Relaxed point defects in BaSbSe2F (P-1)

Each is one defect in a periodic cell, named by the atoms that it adds and removes. Nearby atoms may have rearranged, and its site needn't be the most stable one. Unless it was free, the lattice is the bulk crystal's, which may come from another functional.

Ba in place of one F atom (Ba17F15Sb16Se32, charge +1), relaxed in r2SCAN+rVV10:
80
Lattice="0.0395 12.6634 0.0267 -1.1422 -1.1479 -13.72 -12.4402 6.3328 0.0336" pbc="T T T"
F -7.303 3.58 -13.652
F -7.372 6.738 -13.662
F -10.921 9.931 -13.679
F -7.434 9.926 -13.671
F -4.192 9.918 -13.657
F -3.8 3.634 -13.584
F -4.244 6.738 -13.572
F -10.506 6.823 -13.556
F -13.53 16.338 -13.641
F -10.468 16.255 -13.641
Ba -5.748 1.985 -12.278
Ba -8.992 11.539 -12.286
Ba -2.673 11.665 -12.326
Ba -12.017 14.579 -12.277
Ba -8.922 5.143 -12.214
Ba -5.84 8.364 -12.211
Ba -2.995 5.516 -11.658
Ba -11.768 7.993 -11.579
Se -5.814 11.521 -11.058
Se -2.59 2.204 -11.019
Se -2.721 8.61 -10.981
Se -12.125 11.35 -11.045
Se -8.885 14.662 -10.996
Se -8.788 8.458 -10.858
Se -12.082 4.937 -10.834
Se -5.974 5.094 -10.811
Se -2.772 11.818 -8.727
Se -12.128 14.341 -8.734
Se -9.015 5.431 -8.615
Se -9.143 11.705 -8.642
Sb -5.439 11.751 -8.563
Sb -2.363 1.73 -8.512
Sb -2.314 8.207 -8.511
Sb -11.799 11.749 -8.522
Sb -8.596 14.306 -8.516
Sb -11.646 5.367 -8.351
Se -2.844 5.602 -8.389
Sb -8.554 8.022 -8.375
Se -5.91 8.051 -8.433
Se -5.937 14.308 -8.427
Sb -5.503 5.489 -8.325
Se -12.158 7.953 -8.226
Se -1.588 3.517 -5.476
Se -11.45 12.802 -5.363
Se -1.284 9.754 -5.321
Sb -8.092 11.888 -5.256
Sb -5.02 3.565 -5.189
Sb -10.65 10.364 -5.221
Sb -1.808 12.3 -5.21
Se -7.718 3.451 -5.13
Sb -1.764 6.021 -5.123
Sb -7.938 6.054 -5.058
Se -10.722 6.203 -5.085
Se -7.239 9.453 -5.105
Se -4.438 12.195 -5.124
Sb -11.044 16.305 -5.14
Se -4.834 6.126 -4.987
Sb -4.619 9.567 -5.025
Se -7.606 12.621 -2.843
Se -4.796 3.067 -2.705
Se -10.902 9.704 -2.746
Se -1.497 12.436 -2.687
Se -1.485 6.198 -2.556
Se -10.868 16.036 -2.618
Se -7.788 6.38 -2.548
Se -4.556 9.387 -2.511
Ba -1.763 2.849 -2.27
Ba -10.587 12.981 -2.108
Ba -4.641 12.577 -1.471
Ba -7.732 15.881 -1.483
Ba -4.609 6.274 -1.419
Ba -10.872 6.443 -1.447
Ba -1.502 9.398 -1.37
Ba -7.798 9.504 -1.445
F -3.065 1.661 -0.195
F -12.414 8.404 -0.052
F -9.337 14.23 -0.134
Ba 0.007 4.73 -0.037
F 0.023 7.438 0.01
F -6.198 14.227 -0.011

Ba in place of one F atom (Ba17F15Sb16Se32, charge +3), loosely relaxed in r2SCAN+rVV10:
80
Lattice="0.0395 12.6634 0.0267 -1.1422 -1.1479 -13.72 -12.4402 6.3328 0.0336" pbc="T T T"
Ba -1.223 3.532 -13.697
F -1.158 6.21 -13.698
F -7.378 6.749 -13.664
F -7.451 9.933 -13.663
F -4.201 9.892 -13.65
F -1.111 9.944 -13.663
F -7.296 3.605 -13.643
F -3.85 3.657 -13.561
F -10.508 6.806 -13.56
F -10.472 16.254 -13.627
F -4.25 6.745 -13.54
Ba -2.671 11.634 -12.293
Ba -5.755 1.999 -12.235
Ba -8.924 5.162 -12.184
Ba -5.845 8.369 -12.171
Ba -8.963 11.563 -12.24
Ba -12.018 14.569 -12.216
Ba -2.988 5.514 -11.606
Ba -11.779 7.981 -11.589
Se -5.796 11.529 -11.072
Se -2.614 2.168 -10.993
Se -12.113 11.346 -11.027
Se -8.881 14.695 -11.013
Se -12.082 4.924 -10.858
Se -8.803 8.471 -10.87
Se -2.707 8.587 -10.941
Se -5.971 5.112 -10.78
Se -9.044 11.705 -8.698
Se -2.784 11.8 -8.681
Se -9.024 5.435 -8.587
Sb -5.448 11.754 -8.582
Sb -8.569 14.314 -8.551
Sb -2.381 1.695 -8.503
Sb -2.303 8.173 -8.48
Sb -11.691 11.699 -8.532
Se -12.105 14.284 -8.534
Sb -11.653 5.326 -8.383
Sb -8.593 8.043 -8.389
Se -5.943 8.077 -8.355
Se -5.907 14.321 -8.434
Sb -5.525 5.515 -8.319
Se -2.853 5.57 -8.325
Se -12.173 7.91 -8.236
Se -1.381 3.54 -5.499
Se -1.34 9.708 -5.365
Se -7.68 3.552 -5.257
Sb -7.977 12.32 -5.28
Se -10.666 12.441 -5.301
Sb -5.047 3.553 -5.203
Sb -11.175 9.854 -5.17
Sb -1.875 12.255 -5.226
Sb -8.112 6.138 -5.101
Sb -1.882 6.099 -5.123
Se -10.772 6.153 -5.055
Se -7.626 9.743 -5.13
Sb -4.948 9.689 -5.051
Se -4.504 12.296 -5.105
Sb -11.137 16.215 -5.117
Se -4.522 6.131 -4.911
Se -7.582 12.743 -2.815
Se -4.807 3.059 -2.746
Se -10.978 9.576 -2.655
Se -1.502 12.397 -2.715
Se -1.432 6.206 -2.615
Se -7.766 6.412 -2.618
Se -4.637 9.392 -2.578
Se -10.887 15.964 -2.626
Ba -1.788 2.778 -2.201
Ba -10.564 12.908 -1.972
Ba -4.588 6.283 -1.354
Ba -10.889 6.391 -1.38
Ba -7.823 9.513 -1.403
Ba -4.639 12.573 -1.419
Ba -7.73 15.91 -1.434
Ba -1.524 9.375 -1.339
F -3.068 1.66 -0.181
F -9.324 14.25 -0.094
F -0.009 2.008 -0.03
F -9.855 11.043 0.02
F -6.186 14.247 0.002

Ba in place of one Se atom (Ba17F16Sb16Se31, charge +2), relaxed in r2SCAN+rVV10:
80
Lattice="0.0395 12.6634 0.0267 -1.1422 -1.1479 -13.72 -12.4402 6.3328 0.0336" pbc="T T T"
F -4.217 0.451 -13.694
F -10.499 3.624 -13.676
F -7.325 3.631 -13.676
F -4.205 3.557 -13.675
F -4.214 9.899 -13.651
F -7.324 13.12 -13.678
F -7.364 9.931 -13.648
F -1.104 9.951 -13.648
Ba -12.004 8.342 -12.525
Ba -8.915 5.253 -12.253
Ba -5.778 1.995 -12.213
Ba -2.689 5.201 -12.221
Ba -5.819 8.319 -12.201
Ba -2.676 11.511 -12.166
Ba -8.936 11.573 -12.202
Ba -12.027 14.686 -12.167
Se -5.875 11.44 -11.073
Se -8.903 14.817 -11.094
Se -5.782 5.111 -11.027
Se -2.698 8.396 -10.927
Se -12.049 11.275 -10.882
Se -11.995 5.363 -10.707
Se -2.425 2.002 -10.624
Se -9.199 8.523 -10.599
Se -2.792 5.309 -8.673
Se -8.642 5.38 -8.619
Sb -5.432 5.393 -8.557
Se -5.819 8.052 -8.557
Se -3.096 11.526 -8.561
Sb -5.742 11.644 -8.595
Se -5.824 14.34 -8.574
Sb -8.94 14.864 -8.605
Sb -2.49 7.9 -8.472
Ba -12.136 8.105 -8.525
Se -9.083 12.163 -8.483
Sb -11.633 11.748 -8.432
Se -12.272 14.235 -8.381
Sb -11.062 17.21 -8.433
Sb -3.281 1.452 -8.28
Sb -8.404 7.971 -8.261
Se -1.255 3.463 -5.467
Sb -1.858 6.066 -5.258
Se -7.596 9.938 -5.305
Se -1.353 9.85 -5.316
Se -7.64 3.509 -5.23
Sb -4.982 3.479 -5.168
Se -4.515 6.075 -5.162
Sb -4.929 9.885 -5.194
Sb -1.83 12.418 -5.171
Sb -8.051 12.526 -5.156
Sb -8.041 6.097 -5.136
Se -10.723 6.182 -5.139
Sb -11.064 9.892 -5.076
Se -4.487 12.491 -5.098
Sb -11.151 16.22 -5.126
Se -10.721 12.478 -5.029
Se -1.499 6.325 -2.787
Se -4.649 3.122 -2.71
Se -7.73 6.392 -2.673
Se -4.587 9.467 -2.749
Se -1.492 12.698 -2.706
Se -7.698 12.75 -2.671
Se -10.834 15.831 -2.674
Se -10.848 9.457 -2.629
Ba -7.682 9.565 -1.559
Ba -1.563 3.17 -1.543
Ba -10.867 6.288 -1.505
Ba -4.614 6.316 -1.467
Ba -1.506 9.519 -1.477
Ba -10.835 12.695 -1.483
Ba -4.615 12.647 -1.42
Ba -7.715 15.879 -1.434
F -9.273 7.937 -0.073
F -0.026 1.524 -0.022
F -0.023 4.781 -0.025
F -6.21 7.95 0.008
F -3.083 7.941 -0.001
F -9.264 11.107 0.001
F -12.405 14.247 0.049
F -9.337 14.303 0.044

Ba in place of one Se atom (Ba17F16Sb16Se31, charge +4), loosely relaxed in r2SCAN+rVV10:
80
Lattice="0.0395 12.6634 0.0267 -1.1422 -1.1479 -13.72 -12.4402 6.3328 0.0336" pbc="T T T"
F -1.167 0.42 -13.673
F -7.394 3.673 -13.672
F -4.206 9.928 -13.641
F -10.506 3.656 -13.547
F -13.531 16.338 -13.528
Ba -12.013 8.359 -12.421
Ba -5.801 2.027 -12.318
Ba -2.687 5.214 -12.262
Ba -8.953 11.564 -12.252
Ba -8.912 5.281 -12.212
Ba -5.845 8.305 -12.246
Ba -12.039 14.655 -12.155
Ba -2.69 11.554 -12.124
Se -5.872 11.426 -11.183
Se -5.721 5.12 -11.011
Se -2.721 8.419 -10.971
Se -12.062 11.304 -10.855
Se -8.927 14.846 -10.783
Se -9.212 8.603 -10.539
Se -2.588 2.029 -10.443
Se -12.137 5.768 -9.995
Se -8.386 5.31 -8.858
Se -5.945 14.249 -8.827
Se -2.623 5.391 -8.711
Sb -5.815 11.507 -8.714
Sb -5.268 5.422 -8.553
Se -5.756 8.074 -8.586
Se -3.181 11.46 -8.556
Sb -2.412 7.993 -8.525
Se -9.014 11.832 -8.536
Se -12.146 14.431 -8.532
Ba -12.316 8.584 -8.44
Sb -11.642 11.94 -8.441
Sb -8.356 7.891 -8.273
Sb -8.669 14.414 -8.333
Sb -10.774 4.647 -8.182
Sb -3.398 1.332 -8.12
Se -10.705 6.009 -5.737
Se -1.282 3.501 -5.425
Se -1.386 9.802 -5.38
Se -7.577 3.461 -5.271
Sb -7.912 6.035 -5.257
Se -7.57 9.892 -5.264
Se -4.509 6.093 -5.154
Sb -1.845 6.116 -5.226
Sb -4.903 9.868 -5.175
Sb -1.822 12.398 -5.165
Sb -4.909 3.482 -5.141
Sb -11.073 9.91 -5.089
Se -10.694 12.501 -5.07
Sb -8.004 12.472 -5.118
Se -4.477 12.494 -5.092
Sb -11.223 15.985 -5.071
Se -7.867 6.4 -2.801
Se -1.501 6.362 -2.761
Se -4.652 3.146 -2.683
Se -10.853 9.441 -2.663
Se -4.601 9.478 -2.722
Se -1.456 12.704 -2.717
Se -7.712 12.76 -2.653
Se -10.86 15.934 -2.627
Ba -7.711 9.555 -1.563
Ba -1.555 3.191 -1.54
Ba -4.646 6.333 -1.494
Ba -10.849 12.694 -1.47
Ba -10.9 6.326 -1.393
Ba -1.532 9.542 -1.43
Ba -4.606 12.646 -1.416
Ba -7.736 15.903 -1.433
F -3.055 1.61 0.007
F -3.072 4.735 0.003
F -0.007 4.757 -0.003
F -9.307 7.939 0.007
F -6.261 7.922 -0.013
F -3.106 7.934 -0.021
F -9.304 11.077 0.011
F -6.253 11.062 0.032
F -12.399 14.261 0.035
F -9.341 14.328 0.038
F -6.217 14.288 0.021

Ba in place of one Se atom (Ba17F16Sb16Se31, charge -2), loosely relaxed in r2SCAN+rVV10:
80
Lattice="0.0395 12.6634 0.0267 -1.1422 -1.1479 -13.72 -12.4402 6.3328 0.0336" pbc="T T T"
F -10.506 3.63 -13.662
F -7.363 3.638 -13.669
F -1.123 9.973 -13.682
F -7.352 13.092 -13.678
F -7.389 9.876 -13.639
F -4.232 9.896 -13.632
Ba -12.014 8.386 -12.448
Ba -2.7 5.279 -12.294
Ba -5.801 2.002 -12.202
Ba -8.948 5.208 -12.199
Ba -5.833 8.327 -12.175
Ba -8.928 11.535 -12.191
Ba -2.693 11.571 -12.169
Ba -12.026 14.735 -12.151
Se -2.603 2.151 -11.15
Se -12.052 11.408 -11.068
Se -5.777 5.138 -11.024
Se -5.839 11.448 -11.011
Se -8.925 14.696 -11.008
Se -2.679 8.47 -10.924
Se -12.069 5.416 -10.809
Se -9.11 8.353 -10.717
Se -8.809 5.124 -8.65
Sb -2.862 2.019 -8.617
Se -2.707 5.408 -8.646
Sb -11.731 11.474 -8.556
Se -9.101 11.655 -8.588
Sb -5.345 5.308 -8.533
Sb -2.268 7.995 -8.474
Sb -5.603 11.801 -8.502
Se -2.97 12.079 -8.541
Sb -8.72 14.268 -8.518
Se -6.031 14.365 -8.491
Sb -11.346 17.15 -8.482
Se -5.866 7.908 -8.436
Se -12.044 14.145 -8.448
Sb -8.452 7.752 -8.316
Ba -11.95 7.817 -8.142
Se -1.299 3.533 -5.253
Se -1.457 9.938 -5.302
Se -7.282 3.202 -5.182
Sb -8.197 5.635 -5.186
Se -4.473 5.938 -5.158
Sb -1.83 6.117 -5.197
Sb -4.901 9.936 -5.164
Sb -10.714 16.769 -5.204
Sb -4.671 3.305 -5.087
Se -11.429 6.606 -5.085
Se -7.625 9.803 -5.141
Sb -11.048 9.99 -5.06
Sb -7.866 12.412 -5.12
Sb -1.771 12.443 -5.135
Se -10.682 12.517 -5.054
Se -4.808 12.506 -5.042
Se -7.816 6.307 -2.753
Se -10.785 15.952 -2.799
Se -1.54 6.404 -2.708
Se -4.624 9.442 -2.697
Se -4.613 3.127 -2.578
Se -10.855 9.543 -2.588
Se -7.751 12.709 -2.612
Se -1.612 12.746 -2.605
Ba -7.721 9.505 -1.562
Ba -1.52 9.588 -1.566
Ba -1.561 3.21 -1.488
Ba -10.912 6.335 -1.512
Ba -4.677 6.33 -1.505
Ba -10.85 12.756 -1.524
Ba -4.656 12.624 -1.42
Ba -7.726 15.875 -1.44
F 0.008 4.87 -0.072
F -3.124 1.594 0.008
F -0.012 1.563 -0.031
F -3.119 4.796 -0.004
F -9.29 7.918 -0.042
F -6.239 7.918 0.023
F -3.115 7.999 -0.036
F -9.264 11.11 -0.021
F -12.404 14.349 -0.016
F -9.342 14.317 0.026

Ba in place of one Se atom (Ba17F16Sb16Se31, charge -4), loosely relaxed in r2SCAN+rVV10:
80
Lattice="0.0395 12.6634 0.0267 -1.1422 -1.1479 -13.72 -12.4402 6.3328 0.0336" pbc="T T T"
F -7.366 3.633 -13.68
F -4.279 3.648 -13.693
F -7.378 6.806 -13.66
F -4.246 9.947 -13.672
F -1.133 9.93 -13.687
F -7.341 9.975 -13.635
F -10.447 16.262 -13.649
Ba -12.029 8.374 -12.373
Ba -2.711 5.248 -12.19
Ba -8.903 11.56 -12.16
Ba -2.715 11.576 -12.179
Ba -5.808 2.055 -12.127
Ba -8.968 5.209 -12.145
Ba -5.806 8.376 -12.134
Ba -11.988 14.683 -12.124
Se -2.641 2.125 -11.147
Se -2.605 8.43 -11.095
Se -12.022 11.385 -11.082
Se -5.873 5.25 -10.984
Se -5.821 11.533 -11.026
Se -8.901 14.693 -11.029
Se -12.145 5.351 -10.941
Se -9.053 8.298 -10.726
Sb -2.73 1.952 -8.594
Sb -2.52 8.042 -8.58
Se -5.258 8.384 -8.575
Se -8.988 11.622 -8.61
Se -9.344 4.926 -8.527
Se -2.847 5.472 -8.538
Sb -5.762 5.851 -8.501
Sb -11.68 11.441 -8.548
Sb -5.672 11.917 -8.495
Se -2.97 12.029 -8.513
Se -11.843 14.086 -8.496
Sb -8.827 14.239 -8.526
Se -5.995 14.452 -8.481
Sb -11.903 17.102 -8.512
Sb -8.412 7.421 -8.362
Ba -11.78 7.743 -7.94
Se -0.867 3.193 -5.271
Sb -4.285 4.056 -5.332
Sb -1.81 5.641 -5.306
Sb -7.922 12.364 -5.174
Sb -1.807 12.352 -5.157
Sb -10.65 16.347 -5.177
Se -7.985 3.573 -5.085
Sb -7.88 6.178 -5.078
Se -5.181 6.462 -5.07
Se -7.518 9.819 -5.12
Se -1.688 9.792 -5.119
Sb -4.605 9.873 -5.096
Se -10.624 12.339 -5.093
Se -10.967 6.249 -5.014
Sb -10.665 9.756 -5.003
Se -4.534 12.486 -4.984
Se -4.596 3.272 -2.912
Se -1.585 6.282 -2.823
Se -7.721 12.768 -2.665
Se -10.861 15.821 -2.702
Se -7.861 6.432 -2.565
Se -4.63 9.51 -2.586
Se -1.551 12.733 -2.635
Se -10.791 9.483 -2.505
Ba -1.583 3.22 -1.503
Ba -10.931 6.295 -1.46
Ba -4.678 6.355 -1.462
Ba -1.54 9.531 -1.505
Ba -7.7 9.565 -1.465
Ba -10.861 12.704 -1.493
Ba -4.627 12.708 -1.454
Ba -7.726 15.896 -1.472
F -0.011 4.825 -0.058
F -0.033 1.577 -0.046
F -3.15 1.666 -0.022
F -9.309 7.91 0.018
F -3.106 7.954 0
F -9.26 11.126 0.025
F -12.408 14.267 -0.005
F -9.304 14.287 0.003
F -6.178 14.316 -0.01

Ba in place of one Se atom (Ba17F16Sb16Se31, charge +3, atomic moments summing to 0.5 μB), loosely relaxed in r2SCAN+rVV10:
80
Lattice="0.0395 12.6634 0.0267 -1.1422 -1.1479 -13.72 -12.4402 6.3328 0.0336" pbc="T T T"
F -7.361 3.64 -13.657
F -4.191 3.57 -13.698
F -7.38 9.906 -13.681
F -4.212 9.901 -13.658
F -1.106 9.975 -13.653
F -10.477 13.152 -13.672
F -10.477 3.624 -13.611
Ba -12.015 8.344 -12.512
Ba -5.788 2.003 -12.312
Ba -2.69 5.217 -12.246
Ba -8.924 5.26 -12.214
Ba -5.839 8.298 -12.232
Ba -8.95 11.536 -12.24
Ba -2.675 11.539 -12.186
Ba -12.034 14.696 -12.192
Se -5.861 11.41 -11.151
Se -5.778 5.105 -11.016
Se -2.71 8.424 -10.941
Se -12.061 11.282 -10.852
Se -8.911 14.775 -10.869
Se -12.047 5.448 -10.725
Se -9.255 8.477 -10.556
Se -2.549 2.059 -10.48
Se -5.959 14.26 -8.801
Se -8.72 5.167 -8.657
Se -2.694 5.402 -8.667
Sb -5.78 11.549 -8.683
Sb -5.354 5.406 -8.561
Ba -12.265 8.516 -8.574
Se -3.134 11.541 -8.576
Se -5.844 8.014 -8.544
Sb -2.38 8.005 -8.497
Se -9.006 11.82 -8.542
Se -12.077 14.455 -8.512
Sb -11.307 5.003 -8.36
Sb -11.641 11.92 -8.435
Sb -8.765 14.427 -8.409
Sb -3.393 1.423 -8.153
Sb -8.454 7.776 -8.244
Se -1.263 3.496 -5.455
Se -1.313 9.864 -5.365
Se -7.55 9.883 -5.281
Se -7.601 3.486 -5.214
Se -4.497 6.077 -5.152
Sb -1.849 6.103 -5.243
Sb -4.886 9.871 -5.188
Sb -1.814 12.433 -5.17
Sb -4.951 3.48 -5.128
Se -10.678 6.142 -5.14
Sb -8.003 6.072 -5.126
Sb -11.06 9.896 -5.106
Se -10.692 12.483 -5.08
Sb -8.008 12.465 -5.131
Se -4.475 12.492 -5.103
Sb -11.109 16.184 -5.108
Se -1.501 6.341 -2.774
Se -4.641 3.132 -2.674
Se -7.72 6.381 -2.664
Se -10.842 9.464 -2.666
Se -4.581 9.468 -2.737
Se -7.707 12.741 -2.664
Se -1.469 12.705 -2.709
Se -10.835 15.833 -2.65
Ba -1.553 3.183 -1.568
Ba -7.686 9.539 -1.578
Ba -10.856 6.292 -1.478
Ba -4.617 6.32 -1.47
Ba -1.514 9.525 -1.476
Ba -10.847 12.696 -1.486
Ba -4.605 12.629 -1.434
Ba -7.722 15.88 -1.431
F -9.274 7.942 -0.053
F -3.064 1.604 -0.01
F -0.033 1.557 -0.03
F -0.028 4.778 -0.019
F -6.234 7.93 0.008
F -3.085 7.944 -0.009
F -9.279 11.085 -0.012
F -6.206 14.248 0.026
F -12.405 14.254 0.038

Ba in place of one Se atom (Ba17F16Sb16Se31, charge -1, atomic moments summing to 0.5 μB), relaxed in r2SCAN+rVV10:
80
Lattice="0.0395 12.6634 0.0267 -1.1422 -1.1479 -13.72 -12.4402 6.3328 0.0336" pbc="T T T"
F -4.246 0.458 -13.689
F -10.506 3.642 -13.661
F -7.355 3.64 -13.67
F -4.237 3.624 -13.7
F -1.126 9.975 -13.678
F -7.343 13.107 -13.674
F -7.392 9.883 -13.629
F -4.231 9.9 -13.624
Ba -11.984 8.387 -12.471
Ba -2.696 5.28 -12.295
Ba -5.794 2.008 -12.22
Ba -8.938 5.232 -12.223
Ba -5.836 8.328 -12.19
Ba -8.932 11.544 -12.208
Ba -2.685 11.553 -12.178
Ba -12.032 14.731 -12.172
Se -12.055 11.416 -11.062
Se -2.515 2.126 -10.96
Se -5.767 5.139 -11.033
Se -5.848 11.461 -11.008
Se -8.925 14.725 -11.048
Se -2.683 8.457 -10.889
Se -12.052 5.416 -10.763
Se -9.205 8.404 -10.581
Se -8.669 5.135 -8.708
Se -2.753 5.364 -8.677
Sb -11.681 11.527 -8.57
Se -9.08 11.754 -8.591
Se -3.014 11.925 -8.554
Sb -8.792 14.397 -8.558
Sb -3.09 1.861 -8.513
Sb -5.396 5.357 -8.538
Se -5.844 7.969 -8.491
Sb -5.659 11.782 -8.507
Se -6.02 14.389 -8.512
Sb -11.165 17.135 -8.494
Sb -2.327 7.941 -8.438
Se -12.11 14.112 -8.379
Sb -8.428 7.732 -8.238
Ba -12.114 7.755 -8.186
Se -1.27 3.51 -5.305
Se -1.509 9.942 -5.311
Se -7.279 3.204 -5.191
Sb -8.18 5.641 -5.179
Se -4.457 5.946 -5.17
Sb -1.811 6.1 -5.207
Se -7.606 9.809 -5.168
Sb -4.857 9.936 -5.178
Sb -10.694 16.763 -5.203
Sb -4.668 3.32 -5.082
Se -11.44 6.595 -5.127
Sb -11.012 9.98 -5.071
Sb -7.862 12.413 -5.122
Sb -1.767 12.45 -5.134
Se -10.685 12.51 -5.061
Se -4.804 12.514 -5.065
Se -7.813 6.311 -2.755
Se -10.788 15.964 -2.801
Se -1.532 6.385 -2.718
Se -4.615 9.456 -2.705
Se -4.607 3.131 -2.577
Se -10.852 9.537 -2.595
Se -7.745 12.717 -2.615
Se -1.612 12.745 -2.609
Ba -7.713 9.518 -1.591
Ba -1.519 9.583 -1.577
Ba -1.552 3.208 -1.509
Ba -10.91 6.34 -1.515
Ba -4.667 6.329 -1.506
Ba -10.847 12.751 -1.536
Ba -4.656 12.633 -1.422
Ba -7.727 15.88 -1.447
F -0.016 1.575 -0.005
F 0.003 4.847 -0.041
F -9.275 7.934 -0.049
F -6.237 7.932 0.014
F -3.108 7.995 -0.035
F -9.258 11.115 -0.023
F -12.408 14.338 -0.018
F -9.343 14.316 0.019

Ba in place of one Se atom (Ba17F16Sb16Se31, charge -3, atomic moments summing to 0.5 μB), loosely relaxed in r2SCAN+rVV10:
80
Lattice="0.0395 12.6634 0.0267 -1.1422 -1.1479 -13.72 -12.4402 6.3328 0.0336" pbc="T T T"
F -10.485 3.613 -13.678
F -7.36 3.635 -13.678
F -4.259 3.634 -13.67
F -7.375 6.81 -13.663
F -4.242 9.948 -13.673
F -1.129 9.938 -13.69
F -7.34 9.977 -13.634
Ba -12.006 8.378 -12.383
Ba -5.808 2.057 -12.158
Ba -8.964 5.224 -12.155
Ba -2.707 5.249 -12.191
Ba -5.807 8.368 -12.153
Ba -8.909 11.562 -12.186
Ba -2.706 11.561 -12.2
Ba -11.988 14.689 -12.163
Se -2.596 8.421 -11.096
Se -12.026 11.396 -11.062
Se -2.605 2.116 -11.018
Se -5.879 5.241 -10.972
Se -5.822 11.529 -11.034
Se -8.9 14.707 -11.042
Se -12.143 5.355 -10.911
Se -9.051 8.32 -10.718
Sb -2.603 8.031 -8.588
Se -5.274 8.384 -8.551
Se -8.975 11.634 -8.64
Sb -3.014 1.849 -8.532
Se -9.314 4.951 -8.514
Se -2.855 5.466 -8.543
Sb -5.809 5.853 -8.497
Sb -11.628 11.439 -8.549
Sb -5.676 11.877 -8.514
Se -2.974 11.906 -8.543
Se -11.782 14.147 -8.466
Sb -9.011 14.27 -8.545
Se -5.91 14.44 -8.517
Sb -11.856 17.097 -8.491
Sb -8.454 7.465 -8.345
Ba -11.882 7.712 -7.967
Se -0.85 3.186 -5.303
Sb -4.254 4.072 -5.306
Sb -1.786 5.64 -5.301
Sb -7.905 12.364 -5.167
Sb -10.624 16.367 -5.164
Se -7.971 3.596 -5.091
Sb -7.864 6.196 -5.066
Se -5.176 6.464 -5.074
Se -7.514 9.822 -5.133
Se -1.682 9.789 -5.115
Sb -4.577 9.859 -5.09
Se -10.604 12.334 -5.105
Sb -1.793 12.347 -5.148
Se -10.955 6.273 -5.03
Sb -10.637 9.742 -5.013
Se -4.507 12.48 -4.999
Se -4.592 3.271 -2.903
Se -1.574 6.276 -2.823
Se -7.724 12.775 -2.665
Se -10.863 15.834 -2.697
Se -7.839 6.449 -2.554
Se -4.616 9.51 -2.581
Se -1.545 12.731 -2.636
Se -10.8 9.492 -2.515
Ba -1.576 3.216 -1.52
Ba -10.922 6.311 -1.465
Ba -4.668 6.353 -1.464
Ba -1.533 9.524 -1.512
Ba -7.698 9.575 -1.479
Ba -10.867 12.701 -1.509
Ba -4.628 12.71 -1.462
Ba -7.726 15.907 -1.483
F -0.035 1.595 -0.021
F -3.136 1.667 -0.01
F -0.018 4.806 -0.031
F -9.303 7.925 0.02
F -3.098 7.948 0.004
F -9.267 11.126 0.02
F -12.406 14.258 -0.005
F -9.309 14.286 -0.008
F -6.176 14.322 -0.01

Ba in place of one Sb atom (Ba17F16Sb15Se32, charge -1), loosely relaxed in r2SCAN+rVV10:
80
Lattice="0.0395 12.6634 0.0267 -1.1422 -1.1479 -13.72 -12.4402 6.3328 0.0336" pbc="T T T"
F -1.194 0.399 -13.693
F -7.357 3.616 -13.652
F -4.25 3.589 -13.672
F -1.167 3.666 -13.671
F -4.235 9.905 -13.665
F -7.35 9.961 -13.655
F -1.119 9.95 -13.675
F -7.329 13.113 -13.666
F -10.423 6.76 -13.647
F -10.43 9.974 -13.616
F -10.44 16.262 -13.624
Ba -12.045 8.34 -12.3
Ba -5.811 1.999 -12.204
Ba -8.928 5.207 -12.195
Ba -2.716 5.229 -12.24
Ba -5.833 8.329 -12.206
Ba -2.691 11.541 -12.208
Ba -8.919 11.572 -12.196
Ba -12.025 14.668 -12.196
Se -2.697 2.096 -10.953
Se -12.058 5.15 -10.951
Se -5.821 5.139 -10.981
Se -2.721 8.421 -10.977
Se -12.053 11.458 -10.959
Se -5.809 11.454 -10.967
Se -8.944 8.424 -10.927
Se -8.906 14.749 -10.9
Se -9.004 5.371 -8.616
Se -2.788 5.421 -8.643
Se -9.008 11.711 -8.609
Se -2.75 11.715 -8.622
Sb -2.387 1.659 -8.504
Sb -11.665 5.413 -8.478
Sb -5.445 5.415 -8.5
Se -12.144 8.012 -8.476
Sb -8.571 7.955 -8.498
Sb -2.37 8.024 -8.521
Sb -11.667 11.845 -8.51
Sb -5.409 11.755 -8.497
Se -5.877 14.334 -8.457
Se -12.144 14.406 -8.515
Se -5.93 8 -8.429
Sb -8.543 14.318 -8.449
Ba -10.949 9.498 -5.602
Se -1.783 3.417 -5.196
Se -7.655 3.466 -5.194
Sb -1.937 5.967 -5.176
Se -1.336 9.727 -5.174
Sb -4.955 9.848 -5.163
Se -7.602 9.969 -5.196
Se -10.63 12.775 -5.153
Sb -4.82 3.416 -5.112
Sb -8.071 6.015 -5.144
Se -10.737 6.071 -5.117
Se -4.612 6.057 -5.118
Sb -1.726 12.311 -5.123
Se -4.398 12.432 -5.126
Sb -8.057 12.627 -5.092
Sb -11.069 15.996 -5.106
Se -7.754 6.386 -2.67
Se -1.561 6.389 -2.709
Se -4.651 9.471 -2.701
Se -1.505 12.687 -2.651
Se -4.676 3.13 -2.624
Se -10.862 9.488 -2.562
Se -7.707 12.764 -2.602
Se -10.835 15.838 -2.618
Ba -1.502 3.207 -1.547
Ba -4.656 6.317 -1.462
Ba -10.87 6.386 -1.471
Ba -7.807 9.546 -1.489
Ba -1.519 9.526 -1.489
Ba -10.861 12.623 -1.517
Ba -4.621 12.654 -1.435
Ba -7.738 15.881 -1.441
F -3.114 1.608 0
F -6.223 7.917 0.013
F 0.008 7.919 -0.01
F -3.117 7.956 -0.004
F -9.315 14.285 0.04
